Relaxed structures from a DFT study of these cases:
- a top Ag atom (originally bonded to 4 Cl) carrying 1 CH3 (the surface has 1 Cl fewer) on AgCl(100)
- the etch reaction AgCl(s) + CH4(g) → Ag(CH3)(g) + HCl(g) of bulk AgCl (Fm-3m)
- the reaction Ag* + Cl* + CH4(g) → Ag vacancy + Ag(CH3)(g) + HCl(g) at a top Ag atom (originally bonded to 4 Cl) on AgCl(100)
- the reaction Ag* + Cl* → Ag vacancy + AgCl(g) at a top Ag atom (originally bonded to 4 Cl) on AgCl(100)
- the reaction Ag* + Cl* + CH4(g) → Ag(CH3)* + HCl(g) at a top Ag atom (originally bonded to 4 Cl) on AgCl(100)
- the reaction Ag(CH3)* → Ag vacancy + Ag(CH3)(g) at a top Ag atom (originally bonded to 4 Cl) on AgCl(100)

They can include metastable forms and reference structures, such as a clean host or a free molecule. Learned potentials proposed many of the starting structures, and made any amorphous part.

A slab (48 Ag and 48 Cl atoms), relaxed in r2SCAN+rVV10 with the first 24 atoms held:
96
Lattice="14.0213 0 0 5.3928 12.9428 0 0 0 27.5" pbc="T T F"
Cl 13.381 0.359 6.003
Cl 8.549 1.81 6.003
Cl 2.591 2.523 6
Cl 11.781 3.973 6.004
Cl 5.829 4.673 6.002
Cl 15.015 6.129 6.002
Cl 9.067 6.83 6.003
Cl 4.235 8.28 6.004
Cl 12.298 8.995 6
Cl 7.466 10.445 6.003
Cl 15.536 11.145 6.001
Cl 10.701 12.6 6.002
Ag 2.151 0.053 6.426
Ag 11.001 1.276 6.421
Ag 5.385 2.205 6.422
Ag 14.23 3.431 6.425
Ag 8.618 4.361 6.425
Ag 3.445 5.585 6.424
Ag 11.858 6.525 6.427
Ag 6.687 7.746 6.421
Ag 15.091 8.678 6.423
Ag 9.914 9.901 6.424
Ag 18.325 10.831 6.424
Ag 13.153 12.059 6.423
Ag 0.017 0 8.676
Ag 8.616 1.057 8.675
Ag 3.253 2.149 8.669
Ag 11.86 3.219 8.675
Ag 6.494 4.309 8.675
Ag 15.094 5.374 8.671
Ag 9.73 6.463 8.669
Ag 4.306 7.531 8.674
Ag 12.963 8.627 8.674
Ag 7.541 9.679 8.67
Ag 16.197 10.785 8.676
Ag 10.772 11.84 8.675
Cl 11.287 0.51 9.008
Cl 5.964 1.64 9.014
Cl 14.524 2.67 9.014
Cl 9.208 3.792 9.011
Cl 3.739 4.824 9.009
Cl 12.442 5.957 9.015
Cl 6.976 6.978 9.009
Cl 15.676 8.113 9.013
Cl 10.21 9.138 9.01
Cl 4.893 10.267 9.011
Cl 13.443 11.299 9.01
Cl 8.124 12.42 9.014
Cl 0.026 0.039 11.485
Cl 8.582 1.066 11.484
Cl 3.259 2.19 11.483
Cl 11.82 3.226 11.483
Cl 6.5 4.351 11.482
Cl 15.055 5.384 11.483
Cl 9.735 6.507 11.482
Cl 4.269 7.539 11.484
Cl 12.972 8.668 11.485
Cl 7.509 9.691 11.482
Cl 16.208 10.823 11.488
Cl 10.741 11.851 11.484
Ag 11.293 0.553 11.82
Ag 5.928 1.648 11.825
Ag 14.527 2.712 11.833
Ag 9.166 3.806 11.821
Ag 3.745 4.864 11.812
Ag 12.403 5.965 11.827
Ag 6.984 7.023 11.82
Ag 15.64 8.122 11.829
Ag 10.219 9.179 11.819
Ag 4.861 10.28 11.819
Ag 13.455 11.338 11.821
Ag 8.09 12.438 11.829
Ag 9.163 0.492 14.066
Ag 3.572 1.444 14.075
Ag 12.392 2.652 14.068
Ag 6.802 3.593 14.07
Ag 15.64 4.799 14.064
Ag 10.049 5.759 14.066
Ag 4.861 6.97 14.065
Ag 13.28 7.911 14.068
Ag 8.082 9.119 14.069
Ag 16.502 10.058 14.072
Ag 11.32 11.274 14.066
Ag 5.724 12.218 14.067
Cl 11.964 0.181 14.489
Cl 6.015 0.885 14.488
Cl 1.18 2.326 14.503
Cl 9.253 3.047 14.491
Cl 4.418 4.499 14.484
Cl 12.495 5.198 14.494
Cl 7.653 6.647 14.495
Cl 15.727 7.352 14.497
Cl 10.888 8.801 14.491
Cl 4.931 9.521 14.487
Cl 14.117 10.964 14.497
Cl 8.177 11.668 14.494

A slab (48 Ag, 1 C, 47 Cl and 3 H atoms), relaxed in r2SCAN+rVV10 with the first 24 atoms held:
99
Lattice="14.0213 0 0 5.3928 12.9428 0 0 0 27.5" pbc="T T F"
Cl 13.381 0.359 6.003
Cl 8.549 1.81 6.003
Cl 2.591 2.523 6
Cl 11.781 3.973 6.004
Cl 5.829 4.673 6.002
Cl 15.015 6.129 6.002
Cl 9.067 6.83 6.003
Cl 4.235 8.28 6.004
Cl 12.298 8.995 6
Cl 7.466 10.445 6.003
Cl 15.536 11.145 6.001
Cl 10.701 12.6 6.002
Ag 2.151 0.053 6.426
Ag 11.001 1.276 6.421
Ag 5.385 2.205 6.422
Ag 14.23 3.431 6.425
Ag 8.618 4.361 6.425
Ag 3.445 5.585 6.424
Ag 11.858 6.525 6.427
Ag 6.687 7.746 6.421
Ag 15.091 8.678 6.423
Ag 9.914 9.901 6.424
Ag 18.325 10.831 6.424
Ag 13.153 12.059 6.423
Ag 3.245 2.118 8.649
Ag 6.511 4.291 8.648
Ag 12.959 8.615 8.65
Ag 0.013 0.034 8.717
Ag 8.624 1.048 8.677
Ag 11.821 3.204 8.698
Ag 9.73 6.436 8.688
Ag 4.322 7.554 8.652
Ag 7.524 9.676 8.703
Ag 16.181 10.774 8.721
Ag 10.762 11.835 8.671
Ag 15.099 5.378 8.756
Cl 11.285 0.489 9.011
Cl 5.973 1.641 9.009
Cl 14.51 2.707 9.01
Cl 9.172 3.801 9.048
Cl 3.756 4.802 8.957
Cl 12.464 5.947 9.028
Cl 6.955 6.954 9.028
Cl 15.688 8.087 8.994
Cl 10.187 9.101 8.977
Cl 4.888 10.297 9.012
Cl 13.434 11.278 9.003
Cl 8.104 12.413 9.01
Cl 3.292 2.206 11.441
Cl 14.062 0.129 11.538
Cl 8.579 1.041 11.465
Cl 11.776 3.182 11.499
Cl 9.758 6.5 11.495
Cl 4.24 7.518 11.457
Cl 12.997 8.679 11.464
Cl 7.472 9.702 11.515
Cl 16.23 10.76 11.547
Cl 10.689 11.771 11.452
Cl 6.485 4.318 11.553
Cl 15.115 5.361 11.647
Ag 3.753 4.861 11.651
Ag 11.266 0.467 11.837
Ag 5.955 1.555 11.798
Ag 14.584 2.722 11.824
Ag 12.445 5.882 11.789
Ag 7.027 7.011 11.813
Ag 15.623 8.038 11.787
Ag 10.252 9.111 11.757
Ag 4.873 10.258 11.803
Ag 13.426 11.335 11.813
Ag 8.101 12.448 11.822
Ag 9.221 3.755 11.931
Ag 5.645 4.36 13.901
Ag 13.398 7.823 13.932
Ag 4.897 7.044 14.01
Ag 8.567 9.815 14.035
Ag 3.381 1.711 14.144
Ag 12.739 3.105 14.059
Ag 15.812 9.775 14.107
Ag 5.102 12.113 14.062
Ag 9.1 1.1 14.166
Ag 9.548 5.835 14.161
Ag 11.216 11.443 14.166
Cl 5.754 1.003 14.427
Ag 2.999 4.984 14.352
Cl 4.394 9.636 14.449
Cl 11.767 0.794 14.507
Cl 8.328 3.517 14.465
Cl 12.057 5.53 14.472
Cl 7.527 7.422 14.465
Cl 11.022 8.982 14.501
Cl 14.001 11.508 14.452
Cl 7.658 12.139 14.496
Cl 1.297 3.051 14.578
Cl 15.714 7.24 14.767
C 4.943 4.716 15.928
H 5.033 3.676 16.245
H 5.813 5.295 16.238
H 4.065 5.157 16.405

A slab (48 Ag, 1 C, 47 Cl and 3 H atoms), relaxed in r2SCAN+rVV10 with the first 24 atoms held:
99
Lattice="14.0213 0 0 5.3928 12.9428 0 0 0 27.5" pbc="T T F"
Cl 13.381 0.359 6.003
Cl 8.549 1.81 6.003
Cl 2.591 2.523 6
Cl 11.781 3.973 6.004
Cl 5.829 4.673 6.002
Cl 15.015 6.129 6.002
Cl 9.067 6.83 6.003
Cl 4.235 8.28 6.004
Cl 12.298 8.995 6
Cl 7.466 10.445 6.003
Cl 15.536 11.145 6.001
Cl 10.701 12.6 6.002
Ag 2.151 0.053 6.426
Ag 11.001 1.276 6.421
Ag 5.385 2.205 6.422
Ag 14.23 3.431 6.425
Ag 8.618 4.361 6.425
Ag 3.445 5.585 6.424
Ag 11.858 6.525 6.427
Ag 6.687 7.746 6.421
Ag 15.091 8.678 6.423
Ag 9.914 9.901 6.424
Ag 18.325 10.831 6.424
Ag 13.153 12.059 6.423
Ag 6.498 4.288 8.648
Ag 4.297 7.557 8.644
Ag 0.014 0.034 8.717
Ag 8.623 1.045 8.676
Ag 3.239 2.115 8.653
Ag 11.806 3.206 8.7
Ag 9.717 6.432 8.694
Ag 12.95 8.611 8.667
Ag 7.525 9.677 8.696
Ag 16.175 10.767 8.705
Ag 10.751 11.83 8.668
Ag 15.082 5.383 8.753
Cl 11.287 0.491 9.007
Cl 5.968 1.633 9.007
Cl 14.5 2.703 9.005
Cl 3.743 4.797 8.954
Cl 12.444 5.942 9.028
Cl 6.947 6.952 9.02
Cl 15.662 8.088 9.015
Cl 10.181 9.095 8.979
Cl 4.891 10.301 9.004
Cl 13.423 11.276 9.002
Cl 8.098 12.415 9.018
Cl 9.157 3.797 9.053
Cl 4.237 7.534 11.43
Cl 8.582 1.032 11.466
Cl 3.303 2.212 11.451
Cl 11.75 3.184 11.504
Cl 6.464 4.316 11.549
Cl 9.752 6.497 11.51
Cl 12.984 8.671 11.493
Cl 7.461 9.703 11.51
Cl 16.233 10.769 11.517
Cl 10.676 11.76 11.453
Cl 0.058 0.136 11.551
Ag 3.729 4.879 11.643
Cl 15.09 5.348 11.627
Ag 11.271 0.467 11.82
Ag 5.967 1.545 11.786
Ag 14.593 2.723 11.804
Ag 12.43 5.865 11.796
Ag 7.022 7.005 11.789
Ag 10.242 9.106 11.766
Ag 4.867 10.262 11.787
Ag 13.426 11.323 11.798
Ag 9.19 3.744 11.939
Ag 15.621 8.059 11.856
Ag 8.105 12.44 11.853
Ag 5.567 4.324 13.882
Ag 12.747 3.036 14.03
Ag 4.875 7.018 13.976
Ag 13.222 7.737 13.974
Ag 8.492 9.776 14.031
Ag 18.992 12.134 14.049
Ag 3.209 1.555 14.104
Ag 15.921 9.95 14.138
Ag 8.912 1.04 14.215
Ag 9.481 5.774 14.158
Ag 11.108 11.431 14.179
Ag 2.928 5.046 14.327
Cl 5.646 0.986 14.403
Cl 11.638 0.777 14.501
Cl 8.242 3.473 14.471
Cl 11.977 5.452 14.502
Cl 7.477 7.368 14.461
Cl 4.43 9.611 14.459
Cl 13.923 11.452 14.454
Cl 7.528 12.069 14.537
Cl 15.281 3.082 14.601
Cl 15.643 7.32 14.625
Cl 10.931 8.976 14.552
C 4.818 4.635 15.899
H 4.822 3.583 16.187
H 5.724 5.139 16.239
H 3.972 5.132 16.381

A slab (48 Ag, 1 C, 47 Cl and 3 H atoms), relaxed in r2SCAN+rVV10 with the first 24 atoms held:
99
Lattice="14.0213 0 0 5.3928 12.9428 0 0 0 27.5" pbc="T T F"
Cl 13.381 0.359 6.003
Cl 8.549 1.81 6.003
Cl 2.591 2.523 6
Cl 11.781 3.973 6.004
Cl 5.829 4.673 6.002
Cl 15.015 6.129 6.002
Cl 9.067 6.83 6.003
Cl 4.235 8.28 6.004
Cl 12.298 8.995 6
Cl 7.466 10.445 6.003
Cl 15.536 11.145 6.001
Cl 10.701 12.6 6.002
Ag 2.151 0.053 6.426
Ag 11.001 1.276 6.421
Ag 5.385 2.205 6.422
Ag 14.23 3.431 6.425
Ag 8.618 4.361 6.425
Ag 3.445 5.585 6.424
Ag 11.858 6.525 6.427
Ag 6.687 7.746 6.421
Ag 15.091 8.678 6.423
Ag 9.914 9.901 6.424
Ag 18.325 10.831 6.424
Ag 13.153 12.059 6.423
Ag 4.296 7.577 8.639
Ag 0.027 0.056 8.669
Ag 8.627 1.042 8.671
Ag 3.23 2.109 8.659
Ag 11.819 3.219 8.665
Ag 6.501 4.286 8.694
Ag 9.712 6.437 8.697
Ag 12.932 8.619 8.672
Ag 7.501 9.659 8.696
Ag 16.181 10.787 8.68
Ag 10.766 11.821 8.678
Ag 15.087 5.402 8.757
Cl 3.779 4.794 8.95
Cl 11.292 0.524 9
Cl 5.966 1.663 9.009
Cl 14.545 2.745 9.012
Cl 12.44 5.95 9.034
Cl 6.928 6.915 9.037
Cl 15.663 8.082 9.017
Cl 10.151 9.099 8.996
Cl 4.884 10.3 9.001
Cl 13.417 11.28 8.988
Cl 8.132 12.399 8.999
Cl 9.129 3.801 9.074
Cl 0.031 0.073 11.438
Cl 11.839 3.238 11.43
Cl 4.273 7.6 11.426
Cl 8.592 1.024 11.45
Cl 3.253 2.2 11.461
Cl 9.669 6.475 11.508
Cl 12.956 8.659 11.463
Cl 7.461 9.713 11.502
Cl 16.181 10.842 11.464
Cl 10.708 11.779 11.486
Ag 3.764 4.917 11.568
Ag 5.941 1.505 11.739
Cl 15.13 5.39 11.674
Ag 14.491 2.713 11.844
Ag 12.422 5.961 11.812
Ag 6.962 7.012 11.818
Ag 10.187 9.094 11.811
Ag 4.831 10.352 11.843
Ag 13.412 11.312 11.818
Ag 8.082 12.45 11.799
Ag 11.28 0.589 11.857
Ag 9.179 3.759 11.898
Cl 6.455 4.24 11.895
Ag 15.621 8.172 11.851
Ag 5.104 4.264 13.997
Ag 4.615 6.962 13.991
Ag 9.107 0.602 14.136
Ag 3.23 1.705 14.137
Ag 12.277 2.838 14.111
Ag 2.449 5.105 14.062
Ag 13.09 8.023 14.123
Ag 8.113 9.294 14.083
Ag 16.437 10.231 14.106
Ag 5.681 12.248 14.078
Ag 9.65 5.757 14.178
Ag 11.289 11.755 14.164
Cl 12.158 5.509 14.439
Cl 12 0.211 14.456
Cl 5.729 1.352 14.455
Cl 15.027 2.858 14.499
Cl 9.495 3.033 14.454
Cl 7.416 6.874 14.536
Cl 15.588 7.606 14.533
Cl 10.815 9.251 14.464
Cl 4.859 9.539 14.468
Cl 14.018 11.135 14.5
Cl 8.115 11.901 14.499
C 4.186 4.809 15.896
H 3.297 4.275 16.232
H 5.063 4.312 16.33
H 4.164 5.832 16.269

A slab (48 Ag, 1 C, 47 Cl and 3 H atoms), relaxed in r2SCAN+rVV10 with the first 24 atoms held:
99
Lattice="14.0213 0 0 5.3928 12.9428 0 0 0 27.5" pbc="T T F"
Cl 13.381 0.359 6.003
Cl 8.549 1.81 6.003
Cl 2.591 2.523 6
Cl 11.781 3.973 6.004
Cl 5.829 4.673 6.002
Cl 15.015 6.129 6.002
Cl 9.067 6.83 6.003
Cl 4.235 8.28 6.004
Cl 12.298 8.995 6
Cl 7.466 10.445 6.003
Cl 15.536 11.145 6.001
Cl 10.701 12.6 6.002
Ag 2.151 0.053 6.426
Ag 11.001 1.276 6.421
Ag 5.385 2.205 6.422
Ag 14.23 3.431 6.425
Ag 8.618 4.361 6.425
Ag 3.445 5.585 6.424
Ag 11.858 6.525 6.427
Ag 6.687 7.746 6.421
Ag 15.091 8.678 6.423
Ag 9.914 9.901 6.424
Ag 18.325 10.831 6.424
Ag 13.153 12.059 6.423
Ag 3.24 2.108 8.64
Ag 6.48 4.261 8.647
Ag 4.304 7.531 8.642
Ag 8.586 1.052 8.68
Ag 11.813 3.221 8.719
Ag 9.74 6.463 8.705
Ag 12.946 8.597 8.678
Ag 7.525 9.666 8.658
Ag 16.161 10.77 8.677
Ag 10.716 11.833 8.692
Ag 19.377 12.935 8.718
Ag 15.062 5.364 8.76
Cl 11.246 0.519 9.016
Cl 5.941 1.609 9.012
Cl 14.474 2.66 8.987
Cl 9.187 3.799 9.025
Cl 3.681 4.807 8.973
Cl 12.472 5.934 9.046
Cl 6.948 6.937 8.989
Cl 15.678 8.068 9.042
Cl 10.196 9.13 9.003
Cl 4.859 10.269 9.001
Cl 13.406 11.268 8.979
Cl 8.053 12.42 9.025
Cl 3.286 2.208 11.441
Cl 6.488 4.298 11.443
Cl 7.452 9.638 11.425
Cl 8.499 0.971 11.484
Cl 9.827 6.522 11.498
Cl 4.273 7.536 11.468
Cl 13 8.678 11.491
Cl 16.229 10.822 11.473
Cl 10.615 11.831 11.492
Cl 14.005 0.087 11.566
Cl 11.697 3.222 11.563
Ag 14.57 2.618 11.747
Ag 3.798 4.84 11.662
Cl 15.051 5.204 11.704
Ag 7.088 6.919 11.738
Ag 11.225 0.513 11.842
Ag 15.647 8.058 11.821
Ag 4.875 10.244 11.79
Ag 13.462 11.265 11.762
Ag 5.936 1.591 11.896
Ag 9.113 3.713 11.865
Ag 12.473 5.943 11.911
Ag 10.226 9.129 11.858
Ag 8.016 12.301 11.85
Ag 2.459 1.456 13.841
Ag 4.791 6.653 13.822
Ag 12.85 3.259 13.948
Ag 11.703 12.196 13.934
Ag 5.283 3.964 13.971
Ag 2.521 5.209 14.131
Ag 9.366 5.586 14.08
Ag 8.248 9.701 14.053
Ag 16.249 10.101 14.126
Ag 18.6 11.992 14.105
Ag 8.906 1.009 14.243
Ag 12.737 8.043 14.161
Cl 8.092 3.363 14.445
Cl 7.454 7.273 14.367
Cl 15.26 7.604 14.431
Cl 11.637 0.973 14.494
Cl 5.064 1.412 14.509
Cl 4.629 9.439 14.458
Cl 10.825 9.718 14.476
Cl 14.124 11.438 14.547
Cl 7.225 12.005 14.519
Cl 11.834 5.605 14.579
Cl 15.144 3.263 15.005
C 4.592 5.498 15.763
H 5.633 5.354 16.059
H 3.975 4.708 16.189
H 4.244 6.454 16.165

A slab (47 Ag and 47 Cl atoms), relaxed in r2SCAN+rVV10 with the first 24 atoms held:
94
Lattice="14.0213 0 0 5.3928 12.9428 0 0 0 27.5" pbc="T T F"
Cl 13.381 0.359 6.003
Cl 8.549 1.81 6.003
Cl 2.591 2.523 6
Cl 11.781 3.973 6.004
Cl 5.829 4.673 6.002
Cl 15.015 6.129 6.002
Cl 9.067 6.83 6.003
Cl 4.235 8.28 6.004
Cl 12.298 8.995 6
Cl 7.466 10.445 6.003
Cl 15.536 11.145 6.001
Cl 10.701 12.6 6.002
Ag 2.151 0.053 6.426
Ag 11.001 1.276 6.421
Ag 5.385 2.205 6.422
Ag 14.23 3.431 6.425
Ag 8.618 4.361 6.425
Ag 3.445 5.585 6.424
Ag 11.858 6.525 6.427
Ag 6.687 7.746 6.421
Ag 15.091 8.678 6.423
Ag 9.914 9.901 6.424
Ag 18.325 10.831 6.424
Ag 13.153 12.059 6.423
Ag 11.868 3.239 8.635
Ag 16.249 10.828 8.642
Ag 10.775 11.824 8.649
Ag 13.978 0.028 8.657
Ag 3.307 2.143 8.659
Ag 6.439 4.317 8.715
Ag 15.073 5.397 8.711
Ag 9.701 6.422 8.668
Ag 4.301 7.53 8.682
Ag 12.981 8.712 8.678
Ag 7.566 9.679 8.699
Cl 11.047 0.605 9.036
Cl 14.545 2.666 8.973
Cl 3.71 4.807 8.996
Cl 12.426 5.982 8.986
Cl 6.978 6.974 8.995
Cl 15.662 8.15 8.991
Cl 10.239 9.114 8.982
Cl 4.913 10.288 8.977
Cl 13.493 11.473 9.025
Cl 8.146 12.431 8.966
Cl 6.185 1.6 9.051
Cl 9.147 3.684 9.062
Ag 8.638 1.107 10.152
Cl 13.965 0.018 11.38
Cl 3.289 2.106 11.415
Cl 11.895 3.219 11.399
Cl 4.269 7.594 11.444
Cl 16.203 10.9 11.428
Cl 10.775 11.85 11.429
Cl 6.418 4.341 11.534
Cl 15.067 5.413 11.507
Cl 9.704 6.41 11.454
Cl 12.981 8.755 11.454
Cl 7.576 9.674 11.483
Ag 9.067 3.647 11.613
Ag 13.48 11.529 11.603
Ag 11.181 0.63 11.74
Ag 6.08 1.641 11.665
Ag 12.41 6.031 11.736
Ag 8.061 12.406 11.731
Ag 14.577 2.682 11.75
Ag 3.757 4.829 11.809
Ag 6.936 6.969 11.837
Ag 15.669 8.136 11.768
Ag 10.228 9.1 11.781
Ag 4.897 10.291 11.766
Ag 8.597 1.14 13.165
Ag 3.494 2.494 14.089
Ag 12.164 3.098 14.103
Cl 9.371 3.352 14.076
Ag 4.777 7.428 14.143
Ag 16.354 10.729 14.132
Cl 13.823 11.738 14.11
Ag 5.59 12.903 14.126
Cl 5.842 1.425 14.228
Ag 15.133 5.5 14.227
Ag 9.886 6.319 14.169
Ag 13.005 8.644 14.219
Ag 7.721 9.713 14.245
Ag 10.828 11.855 14.176
Cl 11.745 0.478 14.339
Cl 14.921 2.784 14.414
Cl 12.351 5.721 14.446
Cl 4.833 9.967 14.441
Cl 8.003 12.234 14.439
Cl 3.739 5.167 14.479
Cl 7.532 7.194 14.483
Cl 15.423 8.185 14.467
Cl 10.634 9.338 14.488

A slab (47 Ag and 47 Cl atoms), relaxed in r2SCAN+rVV10 with the first 24 atoms held:
94
Lattice="14.0213 0 0 5.3928 12.9428 0 0 0 27.5" pbc="T T F"
Cl 13.381 0.359 6.003
Cl 8.549 1.81 6.003
Cl 2.591 2.523 6
Cl 11.781 3.973 6.004
Cl 5.829 4.673 6.002
Cl 15.015 6.129 6.002
Cl 9.067 6.83 6.003
Cl 4.235 8.28 6.004
Cl 12.298 8.995 6
Cl 7.466 10.445 6.003
Cl 15.536 11.145 6.001
Cl 10.701 12.6 6.002
Ag 2.151 0.053 6.426
Ag 11.001 1.276 6.421
Ag 5.385 2.205 6.422
Ag 14.23 3.431 6.425
Ag 8.618 4.361 6.425
Ag 3.445 5.585 6.424
Ag 11.858 6.525 6.427
Ag 6.687 7.746 6.421
Ag 15.091 8.678 6.423
Ag 9.914 9.901 6.424
Ag 18.325 10.831 6.424
Ag 13.153 12.059 6.423
Ag 15.089 5.358 8.644
Ag 9.729 6.462 8.635
Ag 3.258 2.135 8.709
Ag 11.864 3.209 8.667
Ag 4.293 7.543 8.68
Ag 12.958 8.619 8.678
Ag 7.519 9.693 8.686
Ag 16.197 10.746 8.702
Ag 10.77 11.872 8.654
Ag 5.409 12.923 8.707
Ag 8.591 1.061 8.768
Ag 6.499 4.314 8.797
Cl 11.25 0.488 8.988
Cl 14.493 2.63 8.987
Cl 9.234 3.746 8.961
Cl 3.731 4.797 9.044
Cl 12.44 5.931 8.997
Cl 6.947 6.96 8.999
Cl 15.666 8.09 9.006
Cl 10.21 9.148 8.975
Cl 4.866 10.304 9.032
Cl 13.477 11.317 9.001
Cl 8.107 12.436 9.023
Cl 5.981 1.678 9.055
Cl 14.988 5.337 11.446
Cl 9.759 6.517 11.394
Cl 10.793 11.866 11.415
Cl 11.759 3.2 11.537
Cl 4.254 7.597 11.476
Cl 13.01 8.627 11.475
Cl 7.499 9.693 11.468
Cl 14.035 0.074 11.594
Cl 3.169 2.132 11.556
Cl 6.636 4.297 11.65
Cl 16.195 10.78 11.567
Ag 11.364 0.494 11.701
Cl 8.634 1.136 11.748
Ag 14.573 2.7 11.749
Ag 9.195 3.849 11.723
Ag 3.93 4.811 11.723
Ag 10.236 9.205 11.708
Ag 13.41 11.308 11.733
Ag 6.956 6.983 11.765
Ag 15.658 8.006 11.841
Ag 5.93 1.69 11.89
Ag 12.4 5.959 11.857
Ag 4.906 10.293 11.891
Ag 8.169 12.391 11.875
Ag 14.923 12.675 13.808
Ag 12.732 3.177 13.968
Ag 15.173 4.705 14.003
Ag 9.211 6.257 14.026
Ag 12.51 7.982 14.097
Ag 4.023 7.327 14.213
Ag 7.292 9.473 14.236
Ag 15.798 9.849 14.154
Ag 10.616 11.562 14.205
Ag 3.259 1.932 14.309
Cl 3.791 4.834 14.325
Ag 19.201 12.55 14.297
Cl 5.59 1.064 14.445
Cl 10.201 9.09 14.409
Cl 11.528 5.433 14.475
Cl 6.908 7.027 14.493
Cl 14.965 7.303 14.492
Cl 13.446 10.802 14.541
Cl 7.627 11.937 14.497
Cl 11.618 0.822 14.636
Cl 4.277 9.849 14.558
Cl 14.912 2.417 15.078

A slab (47 Ag and 47 Cl atoms), relaxed in r2SCAN+rVV10 with the first 24 atoms held:
94
Lattice="14.0213 0 0 5.3928 12.9428 0 0 0 27.5" pbc="T T F"
Cl 13.381 0.359 6.003
Cl 8.549 1.81 6.003
Cl 2.591 2.523 6
Cl 11.781 3.973 6.004
Cl 5.829 4.673 6.002
Cl 15.015 6.129 6.002
Cl 9.067 6.83 6.003
Cl 4.235 8.28 6.004
Cl 12.298 8.995 6
Cl 7.466 10.445 6.003
Cl 15.536 11.145 6.001
Cl 10.701 12.6 6.002
Ag 2.151 0.053 6.426
Ag 11.001 1.276 6.421
Ag 5.385 2.205 6.422
Ag 14.23 3.431 6.425
Ag 8.618 4.361 6.425
Ag 3.445 5.585 6.424
Ag 11.858 6.525 6.427
Ag 6.687 7.746 6.421
Ag 15.091 8.678 6.423
Ag 9.914 9.901 6.424
Ag 18.325 10.831 6.424
Ag 13.153 12.059 6.423
Ag 15.114 5.394 8.631
Ag 4.3 7.544 8.627
Ag 0.031 0.041 8.69
Ag 8.635 1.041 8.662
Ag 11.844 3.217 8.675
Ag 9.72 6.443 8.67
Ag 12.988 8.645 8.661
Ag 7.553 9.692 8.685
Ag 16.201 10.794 8.685
Ag 10.807 11.84 8.687
Ag 3.257 2.175 8.769
Ag 6.483 4.329 8.833
Cl 11.312 0.527 9.016
Cl 5.948 1.665 8.996
Cl 14.589 2.679 9.027
Cl 3.776 4.773 9.01
Cl 12.427 5.945 8.981
Cl 6.975 6.963 9.003
Cl 15.686 8.124 8.986
Cl 10.208 9.146 9.001
Cl 4.939 10.324 8.99
Cl 13.438 11.327 9.012
Cl 8.18 12.494 9.024
Cl 9.135 3.773 9.057
Cl 11.858 3.218 11.44
Cl 15.107 5.438 11.393
Cl 4.271 7.61 11.374
Cl 13.015 8.682 11.43
Cl 0.062 0.051 11.523
Cl 8.586 1.015 11.483
Cl 9.723 6.489 11.47
Cl 7.531 9.661 11.481
Cl 16.178 10.809 11.451
Cl 10.789 11.917 11.528
Ag 6.03 1.726 11.705
Ag 12.401 5.939 11.714
Ag 10.268 9.18 11.732
Ag 8.058 12.327 11.73
Ag 11.338 0.585 11.835
Ag 14.554 2.752 11.803
Ag 9.102 3.799 11.846
Cl 6.391 4.342 11.794
Ag 3.77 4.989 11.798
Ag 7.014 6.986 11.775
Ag 4.85 10.32 11.783
Cl 3.28 2.333 11.953
Ag 15.635 8.119 11.963
Ag 13.489 11.334 11.959
Ag 4.286 0.74 13.695
Ag 4.938 6.967 13.914
Ag 15.218 4.711 14.022
Ag 9.059 0.503 14.076
Ag 9.835 5.874 14.091
Ag 13.373 7.986 14.065
Ag 16.604 10.015 14.061
Ag 12.021 2.757 14.19
Ag 7.873 9.361 14.192
Ag 11.413 11.201 14.234
Ag 5.48 12.495 14.201
Cl 9.552 3.244 14.412
Cl 12.487 5.69 14.413
Cl 16.434 6.888 14.385
Cl 10.538 8.898 14.379
Cl 5.038 9.742 14.441
Cl 7.395 6.823 14.531
Cl 14.145 10.335 14.519
Cl 16.927 12.885 14.483
Cl 14.494 2.389 14.554
Cl 7.98 11.962 14.553
Cl 6.576 0.616 14.791

A molecule (1 Ag, 1 C and 3 H atoms), relaxed in r2SCAN+rVV10:
5
pbc="F F F"
Ag -0.648 -1.629 -0.623
C 0.075 0.189 0.072
H 0.06 0.16 1.159
H 1.089 0.308 -0.302
H -0.577 0.972 -0.307
